Relaxed surfaces of Y23SbFe8O48 (P1)

Miller indices refer to the conventional cell with roughly a = 7.1 Å, b = 28.4 Å, c = 5.4 Å, alpha = 90.0°, beta = 90.0°, gamma = 102.9°. A slab's termination, or an adsorbate's site, needn't be the most stable one. Unless it was free, the lattice is the bulk crystal's, which may come from another functional.

A (010) slab (8 Fe, 48 O, 1 Sb and 23 Y atoms, net moment 30 μB), relaxed in r2SCAN with the first 60 atoms held:
80
Lattice="5.4274 0 0 -0.0281 7.1138 0 0 0 42.4292" pbc="T T F"
O 3.48 7.048 11.404
Y 4.838 1.932 11.667
O 3.582 3.84 11.93
O 0.856 3.598 12.169
Y 5.044 5.451 12.308
O 0.655 0.353 12.89
Fe 2.522 0.154 13.002
O 3.492 1.638 13.637
Y 2.344 3.608 13.788
O 3.342 5.936 14.058
O 0.626 5.251 14.655
Y 5.062 0.454 14.988
O 0.769 2.424 15.105
Fe 5.215 3.915 15.71
O 3.352 3.725 15.867
Y 2.319 5.745 16.45
O 3.575 0.497 16.601
O 0.865 0.209 16.834
Y 2.088 2.132 17.128
O 0.77 4.166 17.291
O 3.476 5.429 18.368
Y 4.805 0.355 18.545
O 3.572 2.274 18.823
O 0.856 1.991 19.047
Y 5.048 3.856 19.233
O 0.631 5.889 19.784
Fe 2.49 5.68 19.955
O 3.492 0.063 20.545
Y 2.337 2.022 20.68
O 3.344 4.353 21.005
O 0.629 3.659 21.537
Y 5.039 5.993 21.89
O 0.773 0.842 22.005
Fe 5.217 2.332 22.608
O 3.356 2.135 22.765
Y 2.333 4.161 23.348
O 3.557 6.033 23.506
O 0.846 5.739 23.729
Y 2.097 0.551 24.027
O 0.776 2.586 24.185
O 3.487 3.848 25.266
Y 4.788 5.888 25.443
O 3.582 0.693 25.722
O 0.867 0.411 25.946
Y 5.057 2.273 26.129
O 0.642 4.304 26.679
Fe 2.502 4.098 26.854
O 3.474 5.597 27.445
Y 2.348 0.448 27.581
O 3.357 2.769 27.9
O 0.644 2.077 28.45
Y 5.052 4.409 28.777
O 0.76 6.375 28.897
Fe 5.233 0.745 29.517
O 3.368 0.556 29.672
Y 2.341 2.57 30.275
O 3.575 4.439 30.406
O 0.866 4.17 30.602
Y 2.095 6.082 30.918
O 0.792 0.978 31.095
O 0.522 0.003 8.074
Sb 5.177 2.056 8.197
O 0.598 3.921 8.382
Fe 5.2 5.544 8.771
O 3.386 5.373 9.052
Y 2.297 0.109 9.518
O 3.649 2.054 9.545
O 0.874 1.859 9.921
Y 2.116 3.815 10.174
O 0.818 5.744 10.432
O 3.544 2.312 32.191
Y 4.842 4.247 32.385
O 3.625 6.191 32.521
Y 5.032 0.818 32.976
O 0.858 5.998 33.044
O 0.783 2.643 33.523
Fe 2.592 2.485 33.89
Y 2.534 5.996 34.326
O 3.448 4.08 34.36
O 3.333 0.894 34.622

A (010) slab with H added as an adsorbate (8 Fe, 1 H, 48 O, 1 Sb and 23 Y atoms, net moment 30.8 μB), relaxed in r2SCAN with the first 70 atoms held:
81
Lattice="5.4274 0 0 -0.0281 7.1138 0 0 0 42.4292" pbc="T T F"
O 3.333 0.894 6.557
O 3.448 4.08 6.819
Y 2.534 5.996 6.853
Fe 2.592 2.485 7.289
O 0.783 2.643 7.656
O 0.858 5.998 8.135
Y 5.032 0.818 8.203
O 3.625 6.191 8.658
Y 4.842 4.247 8.794
O 3.544 2.312 8.989
O 0.792 0.978 10.084
Y 2.095 6.082 10.261
O 0.866 4.17 10.578
O 3.575 4.439 10.773
Y 2.341 2.57 10.904
O 3.368 0.556 11.508
Fe 5.233 0.745 11.662
O 0.76 6.375 12.282
Y 5.052 4.409 12.402
O 0.644 2.077 12.73
O 3.357 2.769 13.279
Y 2.348 0.448 13.598
O 3.474 5.597 13.734
Fe 2.502 4.098 14.325
O 0.642 4.304 14.501
Y 5.057 2.273 15.05
O 0.867 0.411 15.233
O 3.582 0.693 15.457
Y 4.788 5.888 15.736
O 3.487 3.848 15.913
O 0.776 2.586 16.994
Y 2.097 0.551 17.152
O 0.846 5.739 17.45
O 3.557 6.033 17.673
Y 2.333 4.161 17.832
O 3.356 2.135 18.414
Fe 5.217 2.332 18.572
O 0.773 0.842 19.174
Y 5.039 5.993 19.289
O 0.629 3.659 19.642
O 3.344 4.353 20.175
Y 2.337 2.022 20.499
O 3.492 0.063 20.634
Fe 2.49 5.68 21.224
O 0.631 5.889 21.395
Y 5.048 3.856 21.946
O 0.856 1.991 22.132
O 3.572 2.274 22.356
Y 4.805 0.355 22.634
O 3.476 5.429 22.811
O 0.77 4.166 23.888
Y 2.088 2.132 24.051
O 0.865 0.209 24.345
O 3.575 0.497 24.578
Y 2.319 5.745 24.729
O 3.352 3.725 25.313
Fe 5.215 3.915 25.469
O 0.769 2.424 26.075
Y 5.062 0.454 26.191
O 0.626 5.251 26.524
O 3.342 5.936 27.121
Y 2.344 3.608 27.391
O 3.492 1.638 27.543
Fe 2.522 0.154 28.177
O 0.655 0.353 28.289
Y 5.044 5.451 28.871
O 0.856 3.598 29.01
O 3.582 3.84 29.249
Y 4.838 1.932 29.513
O 3.48 7.048 29.775
O 0.823 5.787 30.754
Y 2.089 3.823 31.008
O 0.836 1.717 31.324
O 3.612 2.149 31.616
Y 2.386 0.074 31.661
O 3.342 5.281 32.1
Fe 5.129 5.614 32.339
Sb 5.128 2.106 32.94
O 0.529 3.852 32.861
O 1.028 6.679 33.458
H 1.443 6.05 34.059

A (010) slab with H added as an adsorbate (8 Fe, 1 H, 48 O, 1 Sb and 23 Y atoms, net moment 29 μB), relaxed in r2SCAN with the first 70 atoms held:
81
Lattice="5.4274 0 0 -0.0281 7.1138 0 0 0 42.4292" pbc="T T F"
O 0.522 0.003 6.824
Sb 5.177 2.056 6.947
O 0.598 3.921 7.132
Fe 5.2 5.544 7.521
O 3.386 5.373 7.802
Y 2.297 0.109 8.268
O 3.649 2.054 8.295
O 0.874 1.859 8.671
Y 2.116 3.815 8.924
O 0.818 5.744 9.182
O 3.48 7.048 10.154
Y 4.838 1.932 10.417
O 3.582 3.84 10.68
O 0.856 3.598 10.919
Y 5.044 5.451 11.058
O 0.655 0.353 11.64
Fe 2.522 0.154 11.752
O 3.492 1.638 12.387
Y 2.344 3.608 12.538
O 3.342 5.936 12.808
O 0.626 5.251 13.405
Y 5.062 0.454 13.738
O 0.769 2.424 13.855
Fe 5.215 3.915 14.46
O 3.352 3.725 14.617
Y 2.319 5.745 15.2
O 3.575 0.497 15.351
O 0.865 0.209 15.584
Y 2.088 2.132 15.878
O 0.77 4.166 16.041
O 3.476 5.429 17.118
Y 4.805 0.355 17.295
O 3.572 2.274 17.573
O 0.856 1.991 17.797
Y 5.048 3.856 17.983
O 0.631 5.889 18.534
Fe 2.49 5.68 18.705
O 3.492 0.063 19.295
Y 2.337 2.022 19.43
O 3.344 4.353 19.755
O 0.629 3.659 20.287
Y 5.039 5.993 20.64
O 0.773 0.842 20.755
Fe 5.217 2.332 21.358
O 3.356 2.135 21.515
Y 2.333 4.161 22.098
O 3.557 6.033 22.256
O 0.846 5.739 22.479
Y 2.097 0.551 22.777
O 0.776 2.586 22.935
O 3.487 3.848 24.016
Y 4.788 5.888 24.193
O 3.582 0.693 24.472
O 0.867 0.411 24.696
Y 5.057 2.273 24.879
O 0.642 4.304 25.429
Fe 2.502 4.098 25.604
O 3.474 5.597 26.195
Y 2.348 0.448 26.331
O 3.357 2.769 26.65
O 0.644 2.077 27.2
Y 5.052 4.409 27.527
O 0.76 6.375 27.647
Fe 5.233 0.745 28.267
O 3.368 0.556 28.422
Y 2.341 2.57 29.025
O 3.575 4.439 29.156
O 0.866 4.17 29.352
Y 2.095 6.082 29.668
O 0.792 0.978 29.845
O 3.487 2.258 30.959
Y 4.831 4.269 31.141
O 3.594 6.235 31.308
Y 5.048 0.796 31.718
O 0.873 5.985 31.764
O 0.548 2.689 32.323
Fe 2.345 2.832 32.357
Y 2.545 5.98 33.119
O 3.42 4.11 33.164
O 4.07 0.372 33.823
H 4.031 1.175 34.346

A (010) slab with H added as an adsorbate (8 Fe, 1 H, 48 O, 1 Sb and 23 Y atoms, net moment 29 μB), relaxed in r2SCAN with the first 70 atoms held:
81
Lattice="5.4274 0 0 -0.0281 7.1138 0 0 0 42.4292" pbc="T T F"
O 0.522 0.003 6.824
Sb 5.177 2.056 6.947
O 0.598 3.921 7.132
Fe 5.2 5.544 7.521
O 3.386 5.373 7.802
Y 2.297 0.109 8.268
O 3.649 2.054 8.295
O 0.874 1.859 8.671
Y 2.116 3.815 8.924
O 0.818 5.744 9.182
O 3.48 7.048 10.154
Y 4.838 1.932 10.417
O 3.582 3.84 10.68
O 0.856 3.598 10.919
Y 5.044 5.451 11.058
O 0.655 0.353 11.64
Fe 2.522 0.154 11.752
O 3.492 1.638 12.387
Y 2.344 3.608 12.538
O 3.342 5.936 12.808
O 0.626 5.251 13.405
Y 5.062 0.454 13.738
O 0.769 2.424 13.855
Fe 5.215 3.915 14.46
O 3.352 3.725 14.617
Y 2.319 5.745 15.2
O 3.575 0.497 15.351
O 0.865 0.209 15.584
Y 2.088 2.132 15.878
O 0.77 4.166 16.041
O 3.476 5.429 17.118
Y 4.805 0.355 17.295
O 3.572 2.274 17.573
O 0.856 1.991 17.797
Y 5.048 3.856 17.983
O 0.631 5.889 18.534
Fe 2.49 5.68 18.705
O 3.492 0.063 19.295
Y 2.337 2.022 19.43
O 3.344 4.353 19.755
O 0.629 3.659 20.287
Y 5.039 5.993 20.64
O 0.773 0.842 20.755
Fe 5.217 2.332 21.358
O 3.356 2.135 21.515
Y 2.333 4.161 22.098
O 3.557 6.033 22.256
O 0.846 5.739 22.479
Y 2.097 0.551 22.777
O 0.776 2.586 22.935
O 3.487 3.848 24.016
Y 4.788 5.888 24.193
O 3.582 0.693 24.472
O 0.867 0.411 24.696
Y 5.057 2.273 24.879
O 0.642 4.304 25.429
Fe 2.502 4.098 25.604
O 3.474 5.597 26.195
Y 2.348 0.448 26.331
O 3.357 2.769 26.65
O 0.644 2.077 27.2
Y 5.052 4.409 27.527
O 0.76 6.375 27.647
Fe 5.233 0.745 28.267
O 3.368 0.556 28.422
Y 2.341 2.57 29.025
O 3.575 4.439 29.156
O 0.866 4.17 29.352
Y 2.095 6.082 29.668
O 0.792 0.978 29.845
O 3.56 2.303 30.923
Y 4.793 4.248 31.08
O 3.613 6.166 31.253
Y 4.976 0.756 31.68
O 0.873 5.964 31.773
O 0.75 2.629 32.494
Fe 2.857 2.447 32.936
Y 2.558 5.952 33.095
O 3.647 4.135 33.191
H 0.294 2.913 33.298
O 3.495 0.737 33.477

A (010) slab (8 Fe, 48 O, 1 Sb and 23 Y atoms, net moment 30 μB), relaxed in HSE06+D4 with the first 70 atoms held:
80
Lattice="5.4274 0 0 -0.0281 7.1138 0 0 0 42.4292" pbc="T T F"
O 3.333 0.894 6.557
O 3.448 4.08 6.819
Y 2.534 5.996 6.853
Fe 2.592 2.485 7.289
O 0.783 2.643 7.656
O 0.858 5.998 8.135
Y 5.032 0.818 8.203
O 3.625 6.191 8.658
Y 4.842 4.247 8.794
O 3.544 2.312 8.989
O 0.792 0.978 10.084
Y 2.095 6.082 10.261
O 0.866 4.17 10.578
O 3.575 4.439 10.773
Y 2.341 2.57 10.904
O 3.368 0.556 11.508
Fe 5.233 0.745 11.662
O 0.76 6.375 12.282
Y 5.052 4.409 12.402
O 0.644 2.077 12.73
O 3.357 2.769 13.279
Y 2.348 0.448 13.598
O 3.474 5.597 13.734
Fe 2.502 4.098 14.325
O 0.642 4.304 14.501
Y 5.057 2.273 15.05
O 0.867 0.411 15.233
O 3.582 0.693 15.457
Y 4.788 5.888 15.736
O 3.487 3.848 15.913
O 0.776 2.586 16.994
Y 2.097 0.551 17.152
O 0.846 5.739 17.45
O 3.557 6.033 17.673
Y 2.333 4.161 17.832
O 3.356 2.135 18.414
Fe 5.217 2.332 18.572
O 0.773 0.842 19.174
Y 5.039 5.993 19.289
O 0.629 3.659 19.642
O 3.344 4.353 20.175
Y 2.337 2.022 20.499
O 3.492 0.063 20.634
Fe 2.49 5.68 21.224
O 0.631 5.889 21.395
Y 5.048 3.856 21.946
O 0.856 1.991 22.132
O 3.572 2.274 22.356
Y 4.805 0.355 22.634
O 3.476 5.429 22.811
O 0.77 4.166 23.888
Y 2.088 2.132 24.051
O 0.865 0.209 24.345
O 3.575 0.497 24.578
Y 2.319 5.745 24.729
O 3.352 3.725 25.313
Fe 5.215 3.915 25.469
O 0.769 2.424 26.075
Y 5.062 0.454 26.191
O 0.626 5.251 26.524
O 3.342 5.936 27.121
Y 2.344 3.608 27.391
O 3.492 1.638 27.543
Fe 2.522 0.154 28.177
O 0.655 0.353 28.289
Y 5.044 5.451 28.871
O 0.856 3.598 29.01
O 3.582 3.84 29.249
Y 4.838 1.932 29.513
O 3.48 7.048 29.775
O 0.818 5.739 30.727
Y 2.115 3.816 30.982
O 0.882 1.853 31.233
Y 2.288 0.103 31.633
O 3.652 2.048 31.611
O 3.379 5.378 32.098
Fe 5.191 5.541 32.375
O 0.584 3.915 32.75
Sb 5.181 2.053 32.937
O 0.483 7.111 33.062

A (010) slab with H added as an adsorbate (8 Fe, 1 H, 48 O, 1 Sb and 23 Y atoms, net moment 31 μB), relaxed in HSE06+D4 with the first 70 atoms held:
81
Lattice="5.4274 0 0 -0.0281 7.1138 0 0 0 42.4292" pbc="T T F"
O 3.333 0.894 6.557
O 3.448 4.08 6.819
Y 2.534 5.996 6.853
Fe 2.592 2.485 7.289
O 0.783 2.643 7.656
O 0.858 5.998 8.135
Y 5.032 0.818 8.203
O 3.625 6.191 8.658
Y 4.842 4.247 8.794
O 3.544 2.312 8.989
O 0.792 0.978 10.084
Y 2.095 6.082 10.261
O 0.866 4.17 10.578
O 3.575 4.439 10.773
Y 2.341 2.57 10.904
O 3.368 0.556 11.508
Fe 5.233 0.745 11.662
O 0.76 6.375 12.282
Y 5.052 4.409 12.402
O 0.644 2.077 12.73
O 3.357 2.769 13.279
Y 2.348 0.448 13.598
O 3.474 5.597 13.734
Fe 2.502 4.098 14.325
O 0.642 4.304 14.501
Y 5.057 2.273 15.05
O 0.867 0.411 15.233
O 3.582 0.693 15.457
Y 4.788 5.888 15.736
O 3.487 3.848 15.913
O 0.776 2.586 16.994
Y 2.097 0.551 17.152
O 0.846 5.739 17.45
O 3.557 6.033 17.673
Y 2.333 4.161 17.832
O 3.356 2.135 18.414
Fe 5.217 2.332 18.572
O 0.773 0.842 19.174
Y 5.039 5.993 19.289
O 0.629 3.659 19.642
O 3.344 4.353 20.175
Y 2.337 2.022 20.499
O 3.492 0.063 20.634
Fe 2.49 5.68 21.224
O 0.631 5.889 21.395
Y 5.048 3.856 21.946
O 0.856 1.991 22.132
O 3.572 2.274 22.356
Y 4.805 0.355 22.634
O 3.476 5.429 22.811
O 0.77 4.166 23.888
Y 2.088 2.132 24.051
O 0.865 0.209 24.345
O 3.575 0.497 24.578
Y 2.319 5.745 24.729
O 3.352 3.725 25.313
Fe 5.215 3.915 25.469
O 0.769 2.424 26.075
Y 5.062 0.454 26.191
O 0.626 5.251 26.524
O 3.342 5.936 27.121
Y 2.344 3.608 27.391
O 3.492 1.638 27.543
Fe 2.522 0.154 28.177
O 0.655 0.353 28.289
Y 5.044 5.451 28.871
O 0.856 3.598 29.01
O 3.582 3.84 29.249
Y 4.838 1.932 29.513
O 3.48 7.048 29.775
O 0.838 5.778 30.701
Y 2.083 3.838 31
O 0.795 1.704 31.299
Y 2.323 0.061 31.612
O 3.592 2.133 31.589
O 3.267 5.309 32.123
Fe 5.091 5.591 32.311
O 0.539 3.84 32.808
Sb 5.104 2.139 32.904
O 0.919 6.815 33.394
H 1.263 6.301 34.127
